Relaxed structures: Aea2 Si2CN4(100) on F-43m TiCoSb(110)

3 cells of Si2CN4(100) on 4 of TiCoSb(110), with [01-1] along [1-1-2]; the film is strained by −1.4% and −3.2% in the plane and +2.1% along its normal. The learned potential PET-MAD placed the film on the substrate, for up to three pairs of terminations. DFT then relaxed up to 6 Å on each side of the interface, with the rest of the substrate held and the rest of the film rigid, and the same atoms of each slab alone.

The interface (21 C, 44 Co, 84 N, 44 Sb, 42 Si and 44 Ti atoms), relaxed in r2SCAN+rVV10:
279
Lattice="4.1292 5.8395 0 -12.3875 5.8395 0 0 0 53.76" pbc="T T F"
Sb -4.133 2.806 6.688
Sb -0.004 2.806 6.688
Sb -8.262 8.646 6.688
Sb -4.133 8.646 6.688
Co -6.198 4.296 7.034
Co -2.069 4.296 7.034
Co 2.061 4.296 7.034
Ti -8.26 5.751 7
Ti -4.13 5.751 7
Ti -0.001 5.751 7
Co -6.198 10.136 7.034
Ti -8.26 11.59 7
Ti -6.192 2.92 8.845
Ti -2.063 2.92 8.845
Ti 2.066 2.92 8.845
Ti -6.192 8.759 8.845
Co -0.003 1.406 8.915
Co -8.261 7.245 8.915
Co -4.132 7.245 8.915
Co -0.003 7.245 8.915
Sb -10.325 5.836 8.962
Sb -6.196 5.836 8.962
Sb -2.067 5.836 8.962
Sb 2.063 5.836 8.962
Sb -4.131 2.91 10.952
Sb -0.002 2.91 10.952
Co -6.196 4.369 11.004
Co -2.066 4.369 11.004
Co 2.063 4.369 11.004
Ti -8.257 5.83 10.992
Ti -4.128 5.83 10.992
Ti 0.001 5.83 10.992
Sb -8.26 8.75 10.952
Sb -4.131 8.75 10.952
Co -6.195 10.209 11.004
Ti -8.257 11.67 10.992
Co 0 1.46 13.028
Ti -6.194 2.92 13.028
Ti -2.065 2.92 13.028
Ti 2.065 2.92 13.028
Sb -10.323 5.84 13.028
Sb -6.194 5.84 13.028
Sb -2.065 5.839 13.028
Sb 2.065 5.839 13.028
Co -8.258 7.299 13.028
Co -4.129 7.299 13.028
Co 0 7.299 13.028
Ti -6.194 8.759 13.028
Ti 0 0 15.093
Sb -4.129 2.92 15.093
Sb 0 2.92 15.093
Co -6.194 4.38 15.093
Co -2.065 4.38 15.093
Co 2.065 4.38 15.093
Ti -8.258 5.84 15.093
Ti -4.129 5.839 15.093
Ti 0 5.84 15.093
Sb -8.258 8.759 15.093
Sb -4.129 8.759 15.093
Co -6.194 10.219 15.093
Co 0 1.46 17.157
Ti -6.194 2.92 17.157
Ti -2.065 2.92 17.157
Ti 2.065 2.92 17.157
Sb -10.323 5.84 17.157
Sb -6.194 5.84 17.157
Sb -2.065 5.839 17.157
Sb 2.065 5.839 17.157
Co -8.258 7.299 17.157
Co -4.129 7.299 17.157
Co 0 7.299 17.157
Ti -6.194 8.759 17.157
Ti 0 0 19.222
Sb -4.129 2.92 19.222
Sb 0 2.92 19.222
Co -6.194 4.38 19.222
Co -2.065 4.38 19.222
Co 2.065 4.38 19.222
Ti -8.258 5.84 19.222
Ti -4.129 5.839 19.222
Ti 0 5.84 19.222
Sb -8.258 8.759 19.222
Sb -4.129 8.759 19.222
Co -6.194 10.219 19.222
Co 0 1.46 21.287
Ti -6.194 2.92 21.287
Ti -2.065 2.92 21.287
Ti 2.065 2.92 21.287
Sb -10.323 5.84 21.287
Sb -6.194 5.84 21.287
Sb -2.065 5.839 21.287
Sb 2.065 5.839 21.287
Co -8.258 7.299 21.287
Co -4.129 7.299 21.287
Co 0 7.299 21.287
Ti -6.194 8.759 21.287
Sb -0.013 2.938 23.317
Co 2.068 4.364 23.304
Ti 4.12 5.84 23.313
Sb -4.134 8.745 23.34
Co -6.176 10.209 23.335
Sb -4.118 2.923 23.354
Co -6.2 4.383 23.401
Co -2.073 4.41 23.388
Ti -8.238 5.832 23.364
Ti -4.115 5.834 23.401
Ti -0.029 5.845 23.359
Sb -8.246 8.75 23.353
Co -0.02 1.464 25.34
Ti 2.033 2.893 25.345
Sb -10.362 5.874 25.341
Sb 2.064 5.855 25.33
Ti -1.995 2.951 25.437
Co -8.253 7.259 25.443
Co -4.117 7.284 25.443
Co -0.005 7.272 25.363
Ti -2.122 8.736 25.38
Ti -6.149 8.785 25.422
Sb -6.175 5.843 25.515
Sb -2.045 5.838 25.549
Sb -4.173 2.978 27.217
Co 2.178 4.319 27.25
Co -6.176 10.223 27.285
Ti 4.108 5.828 27.424
Ti -8.403 5.899 27.443
Sb -8.204 8.809 27.394
Sb 0.033 2.827 27.538
Sb -4.067 8.838 27.489
Co -2.128 4.436 27.573
Ti 0.245 5.633 27.604
Ti -4.137 6.007 27.737
Co -6.227 4.702 27.825
N -8.249 7.363 29.172
Si 2.39 4.897 29.339
N 0.974 5.881 29.422
Si -6.838 6.255 29.489
N -5.822 3.899 29.597
N -2.976 4.166 29.639
N 3.907 5.885 29.573
Si -4.38 3.041 29.676
N -5.26 6.917 29.834
C -11.614 6.377 30.101
C -2.037 4.574 30.329
C -4.594 7.745 30.448
N -10.617 6.856 30.569
Si -9.254 7.938 30.558
N 2.538 3.742 30.674
N -7.45 5.491 30.945
Si 0.18 6.092 30.864
Si -6.808 3.918 30.951
N -1.133 4.976 31.009
N -0.358 7.715 30.952
N -3.862 8.504 31.015
N -8.425 7.771 32.084
N 1.202 5.766 32.199
Si 2.016 4.256 32.277
N -5.873 3.76 32.382
Si -7.788 6.227 32.445
Si -0.896 8.137 32.532
N -0.997 1.756 32.588
N -3.781 5.561 32.58
N -6.441 9.521 32.649
C -0.025 2.449 32.76
N 0.988 3.071 32.919
C -2.857 6.275 32.892
C -5.624 10.341 32.99
N -1.885 6.924 33.188
Si -7.926 8.964 33.244
Si -2.422 1.169 33.271
Si -5.242 5.058 33.288
N -8.89 5.276 33.326
N -6.381 6.317 33.444
N -9.088 10.203 33.426
N -3.616 2.382 33.487
N -4.88 4.407 34.837
N 2.002 6.353 34.837
N -7.632 8.3 34.837
Si -3.631 3.251 34.961
Si 3.251 5.198 34.961
Si -6.384 7.144 34.961
N -2.049 3.723 35.29
N -11.684 5.669 35.29
N -4.802 7.616 35.29
C -1.264 4.611 35.503
C -10.899 6.557 35.503
C -4.017 8.504 35.503
N -7.324 3.501 35.7
N -0.442 5.448 35.7
N -10.077 7.394 35.7
Si -6.055 4.511 36.09
Si 0.827 6.457 36.09
Si -8.808 8.404 36.09
N -3.998 2.166 36.23
N 2.884 4.112 36.23
N -6.75 6.059 36.23
N -5.374 4.106 37.6
N 1.508 6.052 37.6
N -8.127 7.999 37.6
Si -4.684 2.555 37.741
Si 2.198 4.501 37.741
Si -7.437 6.448 37.741
N 0.93 3.488 38.127
N -8.705 5.434 38.127
N -1.823 7.381 38.127
C 0.101 2.657 38.327
C -9.534 4.603 38.327
C -2.652 6.55 38.327
N -0.681 1.769 38.542
N -3.434 5.662 38.542
N -6.187 9.555 38.542
Si -2.264 1.303 38.87
Si -5.017 5.196 38.87
Si -7.77 9.089 38.87
N -3.511 2.461 38.997
N -6.264 6.354 38.997
N -9.016 10.247 38.997
N -4.88 4.407 40.399
N 2.002 6.353 40.399
N -7.632 8.3 40.399
Si -3.631 3.251 40.524
Si 3.251 5.198 40.524
Si -6.384 7.144 40.524
N -2.049 3.723 40.853
N -11.684 5.669 40.853
N -4.802 7.616 40.853
C -1.264 4.611 41.066
C -10.899 6.557 41.066
C -4.017 8.504 41.066
N -7.324 3.501 41.263
N -0.442 5.448 41.263
N -10.077 7.394 41.263
Si -6.055 4.511 41.653
Si 0.827 6.457 41.653
Si -8.808 8.404 41.653
N -3.998 2.166 41.793
N 2.884 4.112 41.793
N -6.75 6.059 41.793
N -5.342 4.116 43.155
N 1.54 6.063 43.155
N -8.095 8.009 43.155
Si -4.731 2.526 43.297
Si 2.151 4.472 43.297
Si -7.483 6.418 43.297
N 0.898 3.354 43.585
N -8.737 5.3 43.585
N -1.855 7.247 43.585
C 0.027 2.669 44.045
C -9.608 4.615 44.045
C -2.726 6.562 44.045
Si -2.365 1.264 44.511
N -0.81 1.941 44.524
Si -5.117 5.157 44.511
N -3.563 5.834 44.524
Si -7.87 9.05 44.511
N -6.316 9.727 44.524
N -3.603 2.441 44.591
N -6.356 6.334 44.591
N -9.108 10.227 44.591
N -5.308 4.12 45.896
N 1.574 6.067 45.896
N -8.061 8.013 45.896
Si -4.141 2.897 46.211
Si 2.741 4.844 46.211
Si -6.894 6.79 46.211
Si -6.813 4.15 46.662
Si 0.069 6.097 46.662
Si -9.566 8.043 46.662
N -0.62 4.591 46.78
N -10.255 6.538 46.78
N -3.373 8.485 46.78
C -1.755 4.158 46.876
C -11.39 6.104 46.876
C -4.508 8.051 46.876
N -2.82 3.644 46.996
N -5.572 7.537 46.996
N -8.325 11.43 46.996
N 2.132 3.582 47.099
N -7.502 5.529 47.099
N -0.62 7.475 47.099

The strained slab of Aea2 Si2CN4(100) alone (21 C, 84 N and 42 Si atoms), relaxed in r2SCAN+rVV10:
147
Lattice="4.1292 5.8395 0 -12.3875 5.8395 0 0 0 30.72" pbc="T T F"
N -1.458 0.967 6.563
N -4.21 4.86 6.563
N -6.963 8.753 6.563
N -6.735 3.729 6.691
N -1.493 3.909 6.677
C -0.691 4.828 6.702
N 0.147 5.675 6.69
N -11.128 5.856 6.676
C -10.325 6.775 6.702
N -9.488 7.622 6.69
N -4.246 7.802 6.677
C -3.444 8.721 6.702
Si -3.119 3.755 6.936
Si 3.763 5.702 6.936
Si -5.872 7.648 6.936
Si -5.585 4.718 7.479
Si 1.297 6.665 7.479
Si -8.338 8.611 7.479
N -3.565 2.357 7.779
N -6.318 6.251 7.779
N -9.071 10.144 7.779
N 1.118 3.229 9.121
N -5.324 4.072 9.097
N -8.517 5.175 9.121
N 1.558 6.019 9.097
N -1.635 7.122 9.122
N -8.076 7.965 9.097
Si -4.609 2.521 9.165
Si 2.273 4.467 9.164
Si -7.361 6.414 9.165
C 0.171 2.649 9.603
C -9.464 4.596 9.603
C -2.582 6.542 9.603
N -0.744 2.015 10.057
N -3.497 5.909 10.058
N -6.25 9.802 10.057
Si -2.249 1.285 10.373
Si -5.002 5.178 10.373
Si -7.755 9.071 10.373
N -3.555 2.389 10.522
N -6.308 6.282 10.522
N -9.06 10.175 10.522
N -4.877 4.381 11.898
N 2.005 6.327 11.898
N -7.63 8.274 11.898
Si -3.629 3.225 12.023
Si 3.253 5.172 12.023
Si -6.381 7.118 12.023
N -2.047 3.697 12.352
N -11.681 5.643 12.352
N -4.799 7.59 12.352
C -1.262 4.585 12.565
C -10.896 6.531 12.565
C -4.014 8.478 12.565
N -7.322 3.475 12.762
N -0.44 5.422 12.762
N -10.074 7.368 12.762
Si -6.053 4.485 13.152
Si 0.829 6.431 13.152
Si -8.805 8.378 13.152
N -3.995 2.14 13.292
N 2.887 4.086 13.292
N -6.748 6.033 13.292
N -5.371 4.08 14.662
N 1.511 6.026 14.662
N -8.124 7.972 14.662
Si -4.681 2.529 14.803
Si 2.201 4.475 14.803
Si -7.434 6.422 14.803
N 0.932 3.462 15.189
N -8.702 5.408 15.189
N -1.82 7.355 15.189
C 0.103 2.631 15.389
C -9.531 4.577 15.389
C -2.65 6.524 15.389
N -0.679 1.743 15.603
N -3.432 5.636 15.603
N -6.184 9.529 15.603
Si -2.261 1.277 15.932
Si -5.014 5.17 15.932
Si -7.767 9.063 15.932
N -3.508 2.435 16.058
N -6.261 6.328 16.058
N -9.014 10.221 16.058
N -4.877 4.381 17.461
N 2.005 6.327 17.461
N -7.63 8.274 17.461
Si -3.629 3.225 17.585
Si 3.253 5.172 17.585
Si -6.381 7.118 17.585
N -2.047 3.697 17.914
N -11.681 5.643 17.914
N -4.799 7.59 17.914
C -1.262 4.585 18.128
C -10.896 6.531 18.128
C -4.014 8.478 18.128
N -7.322 3.475 18.325
N -0.44 5.422 18.325
N -10.074 7.368 18.325
Si -6.053 4.485 18.715
Si 0.829 6.431 18.715
Si -8.805 8.378 18.715
N -3.995 2.14 18.854
N 2.887 4.086 18.854
N -6.748 6.033 18.854
N -5.339 4.09 20.216
N 1.543 6.037 20.216
N -8.092 7.983 20.216
Si -4.728 2.499 20.359
Si 2.154 4.446 20.359
Si -7.481 6.392 20.359
N 0.9 3.328 20.646
N -8.734 5.274 20.646
N -1.852 7.22 20.646
C 0.03 2.643 21.106
C -9.605 4.589 21.106
C -2.723 6.536 21.106
Si -2.362 1.238 21.572
N -0.808 1.915 21.586
Si -5.115 5.131 21.572
N -3.56 5.808 21.586
Si -7.867 9.024 21.572
N -6.313 9.701 21.586
N -3.6 2.415 21.652
N -6.353 6.308 21.652
N -9.106 10.201 21.652
N -5.305 4.094 22.957
N 1.577 6.041 22.957
N -8.058 7.987 22.957
Si -4.138 2.871 23.272
Si 2.744 4.818 23.272
Si -6.891 6.764 23.272
Si -6.81 4.124 23.723
Si 0.072 6.071 23.723
Si -9.563 8.017 23.723
N -0.617 4.565 23.841
N -10.252 6.512 23.841
N -3.37 8.458 23.841
C -1.753 4.132 23.938
C -11.387 6.078 23.938
C -4.506 8.025 23.938
N -2.817 3.618 24.058
N -5.57 7.511 24.058
N -8.322 11.404 24.058
N 2.135 3.556 24.16
N -7.5 5.502 24.16
N -0.618 7.449 24.16
